Relaxed structures: Mg on CdTe(110)

The contact is strained to fit the semiconductor's face, in one or more orientations, and the learned potential PET-MAD chose the terminations. DFT then relaxed each cell, with the semiconductor's middle held.

A periodic cell with two interfaces (Cd29Mg76Te37), relaxed in r2SCAN:
142
Lattice="4.6391 6.5606 0 -9.2781 6.5606 0 0.7196 1.5389 44.9349" pbc="T T T"
Cd 0 0 0
Te -2.32 1.64 0
Cd -4.639 6.561 0
Cd 0 6.561 0
Te -6.959 8.201 0
Te -2.32 8.201 0
Cd -2.32 3.28 2.32
Te -4.639 4.92 2.32
Te 0 4.92 2.32
Cd -6.959 9.841 2.32
Cd -2.319 9.841 2.32
Te -4.639 11.481 2.32
Cd -4.639 6.561 4.639
Cd 0 6.561 4.639
Te -6.959 8.201 4.639
Te -2.319 8.201 4.639
Te 2.32 8.201 4.639
Cd -4.639 13.121 4.639
Cd -2.302 3.316 6.923
Te -4.634 4.948 6.925
Cd -2.292 9.87 6.912
Te -4.625 11.482 6.932
Te 0.017 4.946 6.996
Cd -6.965 9.853 6.956
Te -2.243 8.159 9.146
Cd -4.635 6.662 9.175
Cd 4.617 6.66 9.172
Te 2.291 8.259 9.233
Cd 0.068 6.462 9.443
Te -6.957 8.34 9.461
Mg -2.31 9.868 11.284
Mg -2.277 3.329 11.498
Te -4.651 5.015 11.493
Te -4.623 11.532 11.472
Te -0.015 4.952 11.857
Mg -7.003 6.644 12.072
Mg -6.954 9.794 12.053
Te 2.062 8.167 13.63
Te -2.349 8.553 13.696
Mg -4.393 6.623 14.249
Mg 4.381 6.521 14.29
Mg -0.292 6.646 14.377
Cd -7.036 7.983 14.457
Mg -4.855 9.895 14.835
Mg 1.425 4.121 14.879
Mg -2.074 11.367 14.941
Mg -3.627 3.742 15.138
Mg 2.422 6.653 16.939
Mg 0.393 1.914 17.019
Mg -2.919 6.071 17.109
Mg -5.855 7.295 17.107
Mg -0.106 4.927 17.235
Mg -3.896 12.034 17.195
Mg -0.384 7.938 17.438
Mg -3.287 9.089 17.445
Mg -6.366 10.27 17.524
Mg -0.753 10.885 17.607
Mg -2.435 3.045 17.733
Mg 4.189 6.775 19.799
Mg -1.27 6.147 19.933
Mg -4.236 7.328 19.904
Mg -7.161 8.526 19.909
Mg 1.684 4.997 19.978
Mg -4.603 10.336 20.04
Mg -2.13 12.137 20.026
Mg -0.737 3.185 20.132
Mg 1.294 7.948 20.096
Mg -1.648 9.137 20.096
Mg -3.752 4.378 20.182
Mg -5.817 11.666 22.543
Mg 0.952 3.296 22.635
Mg 0.478 6.288 22.605
Mg -7.957 6.878 22.572
Mg -5.409 8.647 22.589
Mg -2.861 10.459 22.632
Mg -2.009 4.498 22.685
Mg -4.985 5.69 22.675
Mg -2.487 7.466 22.655
Mg 3.028 8.072 22.667
Mg 0.081 9.266 22.723
Mg 1.671 4.984 25.12
Mg -4.628 10.317 25.123
Mg -1.274 6.184 25.213
Mg 4.243 6.791 25.213
Mg -0.843 3.186 25.277
Mg -3.813 4.398 25.282
Mg -4.189 7.373 25.337
Mg 1.292 7.971 25.301
Mg -7.147 8.557 25.268
Mg -1.66 9.14 25.264
Mg -2.111 12.144 25.261
Mg -5.782 11.622 27.56
Mg -2.917 10.419 27.739
Mg -2.039 4.514 27.799
Mg 0.5 6.322 27.778
Mg 0.882 3.343 27.865
Mg 0.101 9.316 27.937
Mg -5.099 5.756 27.983
Mg -3.367 13.456 27.979
Mg -2.519 7.485 28.136
Mg 3.03 8.041 28.122
Mg -5.489 8.724 28.052
Mg 2.074 5.459 30.09
Mg -1.011 6.125 30.355
Cd -1.542 9.67 30.396
Mg -3.95 11.387 30.36
Mg -3.868 4.816 30.527
Mg 0.686 1.608 30.712
Mg 1.008 8.254 30.823
Mg -3.835 8.033 30.908
Te -1.448 3.437 31.507
Te -6.204 9.743 31.5
Mg -1.641 11.175 32.926
Te -3.868 13.059 33.171
Te -4.007 6.418 33.339
Te 0.765 6.614 33.35
Mg 3.064 4.99 33.63
Mg -1.567 5.042 33.754
Te -1.64 9.834 35.495
Cd 0.758 1.519 35.59
Cd -3.915 8.133 35.66
Cd 0.69 8.23 35.682
Te -1.552 3.198 35.805
Te -6.238 9.775 35.762
Cd -1.61 11.345 37.914
Cd 3.036 4.877 38.035
Te -3.935 6.466 37.976
Te 0.721 6.52 37.976
Te -3.901 13.034 37.963
Cd -1.585 4.886 38.053
Cd 0.72 1.539 40.296
Te -1.6 3.179 40.296
Cd -3.919 8.1 40.296
Cd 0.72 8.1 40.296
Te -6.239 9.74 40.296
Te -1.6 9.74 40.296
Cd -1.6 4.819 42.615
Cd 3.039 4.819 42.615
Te -3.919 6.459 42.615
Te 0.72 6.459 42.615
Cd -1.6 11.38 42.615
Te -3.919 13.02 42.615

A periodic cell with two interfaces (Cd30Mg73Te37), relaxed in r2SCAN:
140
Lattice="4.6391 6.5606 0 -9.2781 6.5606 0 2.1792 -2.8441 44.1303" pbc="T T T"
Cd 0 0 0
Te -2.32 1.64 0
Cd -4.639 6.561 0
Cd 0 6.561 0
Te -6.959 8.201 0
Te -2.32 8.201 0
Cd -2.32 3.28 2.32
Cd 2.32 3.28 2.32
Te -4.639 4.92 2.32
Te 0 4.921 2.32
Cd -2.319 9.841 2.32
Te -4.639 11.481 2.32
Cd 0 0 4.639
Te -2.319 1.64 4.639
Cd -4.639 6.561 4.639
Cd 0 6.561 4.639
Te -6.959 8.201 4.639
Te -2.32 8.201 4.639
Cd -2.321 3.289 6.942
Cd 2.307 3.341 6.888
Te -4.637 4.919 6.929
Te -4.617 11.472 6.94
Te -0.02 4.961 6.986
Cd -2.301 9.809 6.998
Te -6.946 8.224 9.143
Cd 0.023 0.021 9.236
Te -2.302 1.651 9.248
Cd -4.594 6.599 9.218
Cd -0.038 6.653 9.279
Te -2.325 8.297 9.405
Mg 2.309 3.448 11.26
Mg -2.35 3.346 11.465
Te -4.645 4.911 11.472
Te -4.617 11.483 11.595
Te -0.018 4.973 11.687
Mg -2.283 9.745 11.889
Te 2.298 1.608 13.343
Te -2.266 1.707 13.719
Mg -4.37 6.669 13.713
Mg 0.024 -0.088 14.092
Mg -0.055 6.621 14.113
Mg 0.125 3.266 14.269
Mg -4.69 9.93 14.255
Cd -2.271 8.342 14.418
Cd -6.164 4.502 14.594
Mg 2.42 1.96 16.433
Mg -2.58 3.621 16.451
Mg 3.266 4.912 16.666
Mg -4.745 5.949 16.75
Mg -1.761 6.566 16.709
Mg -7.765 5.499 16.791
Mg -0.46 1.344 16.941
Mg 0.342 4.383 16.898
Mg -3.891 8.963 16.928
Mg -0.884 9.477 16.926
Mg 1.228 7.253 16.991
Mg -6.346 6.826 19.321
Mg -2.127 2.019 19.444
Mg 3.783 3.215 19.416
Mg -4.223 4.361 19.401
Mg -1.295 4.953 19.403
Mg -3.378 7.34 19.44
Mg -2.533 10.371 19.427
Mg -0.025 -0.385 19.466
Mg 0.852 2.586 19.452
Mg 1.684 5.563 19.508
Mg -0.431 7.921 19.522
Mg 2.481 1.883 22.022
Mg -2.591 3.683 22.045
Mg 0.357 4.3 22.031
Mg -7.656 5.494 22.006
Mg -4.721 6.073 22.017
Mg -1.764 6.678 22.022
Mg -3.865 9.066 22.032
Mg -0.902 9.657 22.044
Mg -0.502 1.317 22.058
Mg 3.308 4.874 22.084
Mg 1.206 7.273 22.136
Mg -0.016 -0.401 24.616
Mg 0.829 2.603 24.573
Mg -1.25 4.98 24.578
Mg -3.394 7.369 24.619
Mg -2.533 10.349 24.579
Mg -2.135 2.04 24.742
Mg 3.771 3.194 24.67
Mg -4.208 4.394 24.689
Mg -6.327 6.748 24.661
Mg -0.414 8.001 24.672
Mg 1.665 5.646 24.779
Mg -1.675 6.716 27.096
Mg 1.64 -1.117 27.21
Mg -0.505 1.201 27.188
Mg 2.44 1.881 27.206
Mg 0.392 4.164 27.211
Mg -3.778 9.069 27.162
Mg -5.504 3.179 27.336
Mg 3.322 4.844 27.287
Mg -2.575 3.784 27.449
Mg -4.641 6.101 27.407
Mg 1.183 7.334 27.83
Mg -0.718 5.399 29.64
Mg 1.169 0.607 29.739
Te -5.185 8.085 29.678
Mg -2.077 8.335 29.761
Mg -1.24 2.457 29.911
Mg 5.108 4.253 29.906
Cd 2.941 6.143 29.915
Mg -3.859 4.048 30.297
Mg 1.712 3.66 30.414
Te -6.502 4.034 31.675
Te -2.404 6.337 31.723
Mg 0.517 6.261 32.313
Mg -5.276 6.631 32.343
Mg -0.496 0.374 32.472
Te -2.74 2.183 32.542
Te 1.881 1.898 32.775
Cd -7.017 4.009 34.781
Te 4.375 5.295 34.781
Cd -2.469 3.799 34.859
Te -0.061 5.315 34.913
Te -4.698 5.57 34.933
Cd 2.133 3.564 35.063
Cd -0.211 0.357 37.112
Te -2.397 8.758 37.053
Te -2.444 2.101 37.166
Cd -0.121 7.031 37.169
Te 2.149 1.945 37.325
Cd -4.682 7.108 37.27
Cd -2.46 3.716 39.491
Cd 2.179 3.716 39.491
Te -4.779 5.357 39.491
Te -0.14 5.357 39.491
Te 4.499 5.357 39.491
Cd -2.46 10.277 39.491
Cd -0.14 0.436 41.811
Te -2.46 2.076 41.811
Te 2.179 2.076 41.811
Cd -4.779 6.997 41.811
Cd -0.14 6.997 41.811
Te -2.46 8.637 41.811
